Relaxed structures from a DFT study of cyclo[CCCHCHCH] adsorbed on Al-terminated RuAl(100) precovered with 5.6 Cl per nm²

They can include metastable forms and reference structures, such as a clean host or a free molecule. Learned potentials proposed many of the starting structures, and made any amorphous part.

A slab (Al48C5Cl6H3Ru36), relaxed in rev-vdW-DF2 with the first 48 atoms held:
98
Lattice="10.7907 0 0 -4.1503 9.9606 0 0 0 25" pbc="T T F"
Al 0 0 6
Al 4.15 0.83 6
Al 8.3 1.66 6
Al 1.66 2.49 6
Al 5.81 3.32 6
Al -0.83 4.15 6
Al 3.32 4.98 6
Al 7.471 5.81 6
Al 0.83 6.64 6
Al 4.98 7.471 6
Al -1.66 8.3 6
Al 2.49 9.131 6
Ru 2.075 0.415 7.496
Ru 6.225 1.245 7.496
Ru -0.415 2.075 7.496
Ru 3.735 2.905 7.496
Ru 7.886 3.735 7.496
Ru 1.245 4.565 7.496
Ru 5.395 5.395 7.496
Ru -1.245 6.225 7.496
Ru 2.905 7.056 7.496
Ru 7.055 7.886 7.496
Ru 0.415 8.716 7.496
Ru 4.565 9.546 7.496
Al 0 0 8.993
Al 4.15 0.83 8.993
Al 8.3 1.66 8.993
Al 1.66 2.49 8.993
Al 5.81 3.32 8.993
Al -0.83 4.15 8.993
Al 3.32 4.98 8.993
Al 7.471 5.81 8.993
Al 0.83 6.64 8.993
Al 4.98 7.471 8.993
Al -1.66 8.3 8.993
Al 2.49 9.131 8.993
Ru 2.075 0.415 10.489
Ru 6.225 1.245 10.489
Ru -0.415 2.075 10.489
Ru 3.735 2.905 10.489
Ru 7.886 3.735 10.489
Ru 1.245 4.565 10.489
Ru 5.395 5.395 10.489
Ru -1.245 6.225 10.489
Ru 2.905 7.056 10.489
Ru 7.055 7.886 10.489
Ru 0.415 8.716 10.489
Ru 4.565 9.546 10.489
Al 4.137 0.833 12.009
Al 8.286 1.652 11.981
Al 1.699 2.491 11.997
Al 5.787 3.293 11.971
Al -0.825 4.168 11.977
Al 3.309 4.977 11.998
Al 7.487 5.839 11.967
Al 0.817 6.616 11.98
Al 4.97 7.473 11.986
Al -1.655 8.307 12.013
Al 2.504 9.156 11.979
Al -4.143 9.943 11.986
Ru -0.407 2.086 13.412
Ru 2.069 0.407 13.534
Ru 6.236 1.255 13.524
Ru 7.845 3.765 13.466
Ru 5.438 5.37 13.464
Ru -1.24 6.21 13.515
Ru 2.862 7.085 13.474
Ru 7.032 7.889 13.513
Ru 0.466 8.693 13.501
Ru 3.745 2.927 13.567
Ru 1.243 4.561 13.585
Ru 4.569 9.547 13.554
Al 4.189 0.831 14.895
Al 8.316 1.72 14.878
Al 1.685 2.522 14.917
Al -0.885 4.11 14.878
Al 3.372 5.055 14.895
Al 4.934 7.398 14.886
Al -1.647 8.191 14.947
Al 6.563 9.95 14.921
Al 5.807 3.302 14.988
Al 7.486 5.842 14.955
Al 0.803 6.616 14.992
Al 2.519 9.175 14.983
C 1.278 0.581 16.216
C -1.676 9.721 16.181
Cl 9.211 2.885 16.79
Cl 4.132 6.227 16.798
C 3.502 0.459 16.944
C 1.607 1.772 16.992
Cl 5.848 3.209 17.146
Cl 7.721 6.332 17.06
Cl 0.593 6.514 17.146
Cl 2.882 9.528 17.107
H 4.434 0.014 17.308
H 0.881 2.478 17.402
C 2.934 1.646 17.459
H 3.435 2.341 18.129

A slab (Al48C5Cl6H3Ru36), relaxed in rev-vdW-DF2 with the first 48 atoms held:
98
Lattice="10.7907 0 0 -4.1503 9.9606 0 0 0 25" pbc="T T F"
Al 0 0 6
Al 4.15 0.83 6
Al 8.3 1.66 6
Al 1.66 2.49 6
Al 5.81 3.32 6
Al -0.83 4.15 6
Al 3.32 4.98 6
Al 7.471 5.81 6
Al 0.83 6.64 6
Al 4.98 7.471 6
Al -1.66 8.3 6
Al 2.49 9.131 6
Ru 2.075 0.415 7.496
Ru 6.225 1.245 7.496
Ru -0.415 2.075 7.496
Ru 3.735 2.905 7.496
Ru 7.886 3.735 7.496
Ru 1.245 4.565 7.496
Ru 5.395 5.395 7.496
Ru -1.245 6.225 7.496
Ru 2.905 7.056 7.496
Ru 7.055 7.886 7.496
Ru 0.415 8.716 7.496
Ru 4.565 9.546 7.496
Al 0 0 8.993
Al 4.15 0.83 8.993
Al 8.3 1.66 8.993
Al 1.66 2.49 8.993
Al 5.81 3.32 8.993
Al -0.83 4.15 8.993
Al 3.32 4.98 8.993
Al 7.471 5.81 8.993
Al 0.83 6.64 8.993
Al 4.98 7.471 8.993
Al -1.66 8.3 8.993
Al 2.49 9.131 8.993
Ru 2.075 0.415 10.489
Ru 6.225 1.245 10.489
Ru -0.415 2.075 10.489
Ru 3.735 2.905 10.489
Ru 7.886 3.735 10.489
Ru 1.245 4.565 10.489
Ru 5.395 5.395 10.489
Ru -1.245 6.225 10.489
Ru 2.905 7.056 10.489
Ru 7.055 7.886 10.489
Ru 0.415 8.716 10.489
Ru 4.565 9.546 10.489
Al 0.002 0.002 12.011
Al 4.144 0.839 12.022
Al 8.282 1.642 11.978
Al 1.682 2.463 11.994
Al 5.808 3.303 11.996
Al -0.814 4.161 11.962
Al 3.317 4.974 11.973
Al 7.453 5.8 11.965
Al 0.835 6.635 11.977
Al 4.974 7.493 11.987
Al -1.653 8.331 11.982
Al 2.496 9.138 11.998
Ru 2.053 0.411 13.546
Ru -0.438 2.104 13.482
Ru 7.928 3.717 13.466
Ru 1.27 4.557 13.472
Ru 5.362 5.419 13.467
Ru -1.285 6.238 13.471
Ru 2.905 7.04 13.538
Ru 7.08 7.872 13.495
Ru 0.448 8.689 13.487
Ru 4.552 9.557 13.52
Ru 6.241 1.251 13.596
Ru 3.754 2.926 13.571
Al 4.181 0.839 14.912
Al 1.656 2.53 14.885
Al 5.867 3.396 14.898
Al -0.792 4.209 14.871
Al 7.411 5.749 14.867
Al 0.8 6.578 14.89
Al 4.989 7.488 14.929
Al -1.615 8.246 14.913
Al 8.314 1.655 14.981
Al 3.321 4.99 14.993
Al 2.491 9.097 14.988
Al 6.494 9.89 15.015
C 1.295 0.573 16.176
C -1.648 9.736 16.206
Cl 6.746 4.581 16.807
Cl -0.2 5.381 16.83
C 1.563 1.794 16.932
C 3.488 0.526 16.978
Cl 5.681 8.01 16.96
Cl 8.698 1.686 17.12
Cl 2.256 8.676 17.113
Cl 3.292 5.092 17.153
H 0.796 2.478 17.312
H 4.422 0.115 17.37
C 2.881 1.714 17.438
H 3.344 2.448 18.096

A slab (Al48C5Cl6H3Ru36), relaxed in rev-vdW-DF2 with the first 48 atoms held:
98
Lattice="10.7907 0 0 -4.1503 9.9606 0 0 0 25" pbc="T T F"
Al 0 0 6
Al 4.15 0.83 6
Al 8.3 1.66 6
Al 1.66 2.49 6
Al 5.81 3.32 6
Al -0.83 4.15 6
Al 3.32 4.98 6
Al 7.471 5.81 6
Al 0.83 6.64 6
Al 4.98 7.471 6
Al -1.66 8.3 6
Al 2.49 9.131 6
Ru 2.075 0.415 7.496
Ru 6.225 1.245 7.496
Ru -0.415 2.075 7.496
Ru 3.735 2.905 7.496
Ru 7.886 3.735 7.496
Ru 1.245 4.565 7.496
Ru 5.395 5.395 7.496
Ru -1.245 6.225 7.496
Ru 2.905 7.056 7.496
Ru 7.055 7.886 7.496
Ru 0.415 8.716 7.496
Ru 4.565 9.546 7.496
Al 0 0 8.993
Al 4.15 0.83 8.993
Al 8.3 1.66 8.993
Al 1.66 2.49 8.993
Al 5.81 3.32 8.993
Al -0.83 4.15 8.993
Al 3.32 4.98 8.993
Al 7.471 5.81 8.993
Al 0.83 6.64 8.993
Al 4.98 7.471 8.993
Al -1.66 8.3 8.993
Al 2.49 9.131 8.993
Ru 2.075 0.415 10.489
Ru 6.225 1.245 10.489
Ru -0.415 2.075 10.489
Ru 3.735 2.905 10.489
Ru 7.886 3.735 10.489
Ru 1.245 4.565 10.489
Ru 5.395 5.395 10.489
Ru -1.245 6.225 10.489
Ru 2.905 7.056 10.489
Ru 7.055 7.886 10.489
Ru 0.415 8.716 10.489
Ru 4.565 9.546 10.489
Al 4.191 0.83 11.99
Al 8.287 1.627 11.981
Al 1.652 2.515 11.969
Al 5.773 3.322 12.001
Al -0.847 4.162 11.966
Al 3.323 4.961 12.006
Al 7.455 5.811 11.998
Al 0.867 6.648 11.993
Al 5.018 7.465 11.992
Al -1.662 8.306 11.97
Al 2.484 9.141 12.002
Al 6.62 9.954 11.984
Ru 2.083 0.442 13.405
Ru -1.216 6.263 13.444
Ru -0.457 2.108 13.478
Ru 7.853 3.695 13.48
Ru 1.202 4.547 13.521
Ru 2.974 7.049 13.482
Ru 0.413 8.705 13.513
Ru 4.58 9.525 13.539
Ru 6.236 1.265 13.555
Ru 3.7 2.892 13.56
Ru 5.395 5.395 13.568
Ru 7.075 7.892 13.563
Al 0.021 0.068 14.867
Al 4.178 0.859 14.908
Al 1.608 2.456 14.889
Al -0.917 4.203 14.873
Al 7.529 5.768 14.888
Al 0.93 6.55 14.939
Al -1.727 8.332 14.9
Al 2.524 9.138 14.896
Al 8.298 1.631 14.988
Al 5.777 3.33 15.007
Al 3.298 4.961 14.963
Al 5.038 7.466 15.014
C 0.81 8.066 16.177
C -0.38 8.889 16.216
Cl 0.961 1.287 16.804
Cl -1.948 5.135 16.811
C 1.845 8.759 16.937
C 4.109 0.121 16.983
Cl 2.466 5.11 17.007
Cl 8.459 1.488 17.138
Cl 5.592 3.509 17.152
Cl 5.363 7.57 17.161
H 2.777 8.309 17.297
H 3.398 0.845 17.385
C 1.29 9.954 17.443
H 5.948 0.702 18.095

A slab (Al48C5Cl6H3Ru36), relaxed in rev-vdW-DF2 with the first 48 atoms held:
98
Lattice="10.7907 0 0 -4.1503 9.9606 0 0 0 25" pbc="T T F"
Al 0 0 6
Al 4.15 0.83 6
Al 8.3 1.66 6
Al 1.66 2.49 6
Al 5.81 3.32 6
Al -0.83 4.15 6
Al 3.32 4.98 6
Al 7.471 5.81 6
Al 0.83 6.64 6
Al 4.98 7.471 6
Al -1.66 8.3 6
Al 2.49 9.131 6
Ru 2.075 0.415 7.496
Ru 6.225 1.245 7.496
Ru -0.415 2.075 7.496
Ru 3.735 2.905 7.496
Ru 7.886 3.735 7.496
Ru 1.245 4.565 7.496
Ru 5.395 5.395 7.496
Ru -1.245 6.225 7.496
Ru 2.905 7.056 7.496
Ru 7.055 7.886 7.496
Ru 0.415 8.716 7.496
Ru 4.565 9.546 7.496
Al 0 0 8.993
Al 4.15 0.83 8.993
Al 8.3 1.66 8.993
Al 1.66 2.49 8.993
Al 5.81 3.32 8.993
Al -0.83 4.15 8.993
Al 3.32 4.98 8.993
Al 7.471 5.81 8.993
Al 0.83 6.64 8.993
Al 4.98 7.471 8.993
Al -1.66 8.3 8.993
Al 2.49 9.131 8.993
Ru 2.075 0.415 10.489
Ru 6.225 1.245 10.489
Ru -0.415 2.075 10.489
Ru 3.735 2.905 10.489
Ru 7.886 3.735 10.489
Ru 1.245 4.565 10.489
Ru 5.395 5.395 10.489
Ru -1.245 6.225 10.489
Ru 2.905 7.056 10.489
Ru 7.055 7.886 10.489
Ru 0.415 8.716 10.489
Ru 4.565 9.546 10.489
Al 4.161 0.842 11.981
Al 8.329 1.655 11.965
Al 1.677 2.479 11.982
Al 5.773 3.351 11.981
Al -0.85 4.167 11.995
Al 3.317 4.985 12.01
Al 7.485 5.811 12.005
Al 0.835 6.604 11.993
Al 4.976 7.469 11.991
Al -1.686 8.28 11.982
Al 2.495 9.147 11.968
Al -4.143 9.955 11.978
Ru 0.413 8.687 13.429
Ru 2.119 0.409 13.516
Ru 6.262 1.3 13.472
Ru -0.393 2.09 13.492
Ru 7.837 3.693 13.482
Ru 1.227 4.531 13.509
Ru -1.214 6.239 13.545
Ru 2.888 7.101 13.523
Ru 7.038 7.869 13.529
Ru 4.542 9.554 13.507
Ru 3.72 2.897 13.551
Ru 5.374 5.418 13.552
Al 10.785 0.011 14.778
Al 4.239 0.802 14.867
Al -0.864 4.062 14.928
Al 3.312 4.981 14.934
Al 7.442 5.78 14.892
Al -1.718 8.337 14.885
Al 2.453 9.188 14.872
Al 8.347 1.655 14.962
Al 1.671 2.444 14.991
Al 5.768 3.349 14.987
Al 4.966 7.507 14.989
Al 1.016 6.553 15.073
C -1.392 5.482 16.186
C -0.617 6.705 16.157
Cl 1.29 9.85 16.802
Cl 2.433 5.515 16.933
C -1.365 7.7 16.929
C 8.193 5.75 16.963
Cl 8.673 1.757 17.098
Cl 1.655 1.914 17.106
Cl 5.445 3.432 17.131
Cl 4.958 7.904 17.125
H -0.953 8.631 17.326
H 7.509 4.989 17.35
C -2.529 7.079 17.436
H 7.541 7.546 18.106

A slab (Al48C5Cl6H3Ru36), relaxed in rev-vdW-DF2 with the first 48 atoms held:
98
Lattice="10.7907 0 0 -4.1503 9.9606 0 0 0 25" pbc="T T F"
Al 0 0 6
Al 4.15 0.83 6
Al 8.3 1.66 6
Al 1.66 2.49 6
Al 5.81 3.32 6
Al -0.83 4.15 6
Al 3.32 4.98 6
Al 7.471 5.81 6
Al 0.83 6.64 6
Al 4.98 7.471 6
Al -1.66 8.3 6
Al 2.49 9.131 6
Ru 2.075 0.415 7.496
Ru 6.225 1.245 7.496
Ru -0.415 2.075 7.496
Ru 3.735 2.905 7.496
Ru 7.886 3.735 7.496
Ru 1.245 4.565 7.496
Ru 5.395 5.395 7.496
Ru -1.245 6.225 7.496
Ru 2.905 7.056 7.496
Ru 7.055 7.886 7.496
Ru 0.415 8.716 7.496
Ru 4.565 9.546 7.496
Al 0 0 8.993
Al 4.15 0.83 8.993
Al 8.3 1.66 8.993
Al 1.66 2.49 8.993
Al 5.81 3.32 8.993
Al -0.83 4.15 8.993
Al 3.32 4.98 8.993
Al 7.471 5.81 8.993
Al 0.83 6.64 8.993
Al 4.98 7.471 8.993
Al -1.66 8.3 8.993
Al 2.49 9.131 8.993
Ru 2.075 0.415 10.489
Ru 6.225 1.245 10.489
Ru -0.415 2.075 10.489
Ru 3.735 2.905 10.489
Ru 7.886 3.735 10.489
Ru 1.245 4.565 10.489
Ru 5.395 5.395 10.489
Ru -1.245 6.225 10.489
Ru 2.905 7.056 10.489
Ru 7.055 7.886 10.489
Ru 0.415 8.716 10.489
Ru 4.565 9.546 10.489
Al 0.025 0.016 11.987
Al 4.132 0.817 11.958
Al 8.315 1.637 11.98
Al 1.644 2.5 11.991
Al 5.816 3.342 11.958
Al -0.835 4.157 11.991
Al 3.305 4.992 11.992
Al 7.469 5.813 12.012
Al 0.822 6.643 11.992
Al 4.976 7.441 11.988
Al -1.664 8.3 12.012
Al 2.517 9.125 11.98
Ru 2.083 0.451 13.519
Ru 6.187 1.27 13.46
Ru 3.769 2.883 13.469
Ru 7.883 3.679 13.472
Ru 1.218 4.583 13.501
Ru 5.365 5.375 13.519
Ru -1.258 6.234 13.532
Ru 7.038 7.897 13.535
Ru 0.465 8.739 13.473
Ru 4.625 9.506 13.473
Ru -0.425 2.072 13.58
Ru 2.905 7.066 13.582
Al 4.145 0.809 14.95
Al 8.251 1.574 14.88
Al 1.704 2.542 14.909
Al 5.828 3.333 14.95
Al -0.845 4.125 14.911
Al 3.288 4.919 14.909
Al 7.367 5.765 14.923
Al 0.848 6.664 14.912
Al -1.659 8.413 14.923
Al 2.551 9.21 14.881
Al 0.046 0.018 14.997
Al 4.983 7.421 14.999
C -1.919 5.805 16.181
C -1.118 7.009 16.183
Cl 7.522 0.381 16.794
Cl 2.587 3.674 16.822
C -1.207 4.812 16.983
C 0.072 6.737 16.985
Cl 0.28 0.334 17.134
Cl 4.025 0.418 17.081
Cl 6.145 3.599 17.081
Cl 4.803 7.094 17.138
H 9.131 3.902 17.392
H 0.736 7.506 17.395
C -0.047 5.428 17.508
H 0.624 4.982 18.239

A slab (Al48Cl6Ru36), relaxed in rev-vdW-DF2 with the first 48 atoms held:
90
Lattice="10.7907 0 0 -4.1503 9.9606 0 0 0 25" pbc="T T F"
Al 0 0 6
Al 4.15 0.83 6
Al 8.3 1.66 6
Al 1.66 2.49 6
Al 5.81 3.32 6
Al -0.83 4.15 6
Al 3.32 4.98 6
Al 7.471 5.81 6
Al 0.83 6.64 6
Al 4.98 7.471 6
Al -1.66 8.3 6
Al 2.49 9.131 6
Ru 2.075 0.415 7.496
Ru 6.225 1.245 7.496
Ru -0.415 2.075 7.496
Ru 3.735 2.905 7.496
Ru 7.886 3.735 7.496
Ru 1.245 4.565 7.496
Ru 5.395 5.395 7.496
Ru -1.245 6.225 7.496
Ru 2.905 7.056 7.496
Ru 7.055 7.886 7.496
Ru 0.415 8.716 7.496
Ru 4.565 9.546 7.496
Al 0 0 8.993
Al 4.15 0.83 8.993
Al 8.3 1.66 8.993
Al 1.66 2.49 8.993
Al 5.81 3.32 8.993
Al -0.83 4.15 8.993
Al 3.32 4.98 8.993
Al 7.471 5.81 8.993
Al 0.83 6.64 8.993
Al 4.98 7.471 8.993
Al -1.66 8.3 8.993
Al 2.49 9.131 8.993
Ru 2.075 0.415 10.489
Ru 6.225 1.245 10.489
Ru -0.415 2.075 10.489
Ru 3.735 2.905 10.489
Ru 7.886 3.735 10.489
Ru 1.245 4.565 10.489
Ru 5.395 5.395 10.489
Ru -1.245 6.225 10.489
Ru 2.905 7.056 10.489
Ru 7.055 7.886 10.489
Ru 0.415 8.716 10.489
Ru 4.565 9.546 10.489
Al 4.152 0.824 12.001
Al 8.3 1.655 11.987
Al 1.688 2.49 11.979
Al 5.801 3.3 11.979
Al -0.822 4.144 11.978
Al 3.317 4.986 11.995
Al 7.488 5.818 11.959
Al 0.823 6.639 11.981
Al 4.949 7.475 11.984
Al -1.648 8.304 11.998
Al 2.476 9.153 12
Al 6.637 9.958 11.965
Ru 6.259 1.262 13.53
Ru -0.403 2.075 13.453
Ru 7.858 3.762 13.507
Ru 5.443 5.378 13.485
Ru -1.223 6.189 13.492
Ru 2.855 7.087 13.49
Ru 7.013 7.875 13.466
Ru 2.079 0.383 13.576
Ru 3.754 2.945 13.552
Ru 1.249 4.577 13.566
Ru 0.417 8.676 13.6
Ru 4.541 9.54 13.586
Al 4.188 0.839 14.799
Al 1.67 2.492 14.782
Al 6.621 9.957 14.773
Al 8.342 1.722 14.914
Al -0.857 4.101 14.909
Al 3.375 5.074 14.899
Al 7.515 5.865 14.883
Al 4.919 7.413 14.884
Al -1.707 8.209 14.899
Al 5.812 3.3 14.998
Al 0.812 6.607 15.018
Al 2.476 9.173 15.024
Cl 9.248 2.897 16.847
Cl 4.272 6.307 16.823
Cl -2.669 7.106 16.842
Cl 0.706 6.173 17.144
Cl 5.659 3.129 17.153
Cl 2.541 9.465 17.168
